Relaxed surfaces of Mn4FeAl5 (P4/mmm)

Miller indices refer to the conventional cell with roughly a = 2.8 Å, c = 16.0 Å. A slab's termination, or an adsorbate's site, needn't be the most stable one. Unless it was free, the lattice is the bulk crystal's, which may come from another functional.

A (001) slab (10 Al, 2 Fe and 8 Mn atoms, net moment 0.8 μB), relaxed in r2SCAN with the first 14 atoms held:
20
Lattice="2.7602 0 0 0 2.7602 0 0 0 48.3717" pbc="T T F"
Mn 0 0 12.431
Al 1.38 1.38 14.244
Mn 0 0 16.055
Al 1.38 1.38 17.86
Mn 0 0 19.664
Al 1.38 1.38 21.475
Mn 0 0 23.288
Al 1.38 1.38 25.084
Fe 0 0 26.831
Al 1.38 1.38 28.579
Mn 0 0 30.375
Al 1.38 1.38 32.188
Mn 0 0 33.999
Al 1.38 1.38 35.803
Al 1.38 1.38 7.266
Fe 0 0 8.933
Al 1.38 1.38 10.659
Mn 0 0 37.587
Al 1.38 1.38 39.366
Mn 0 0 41.167
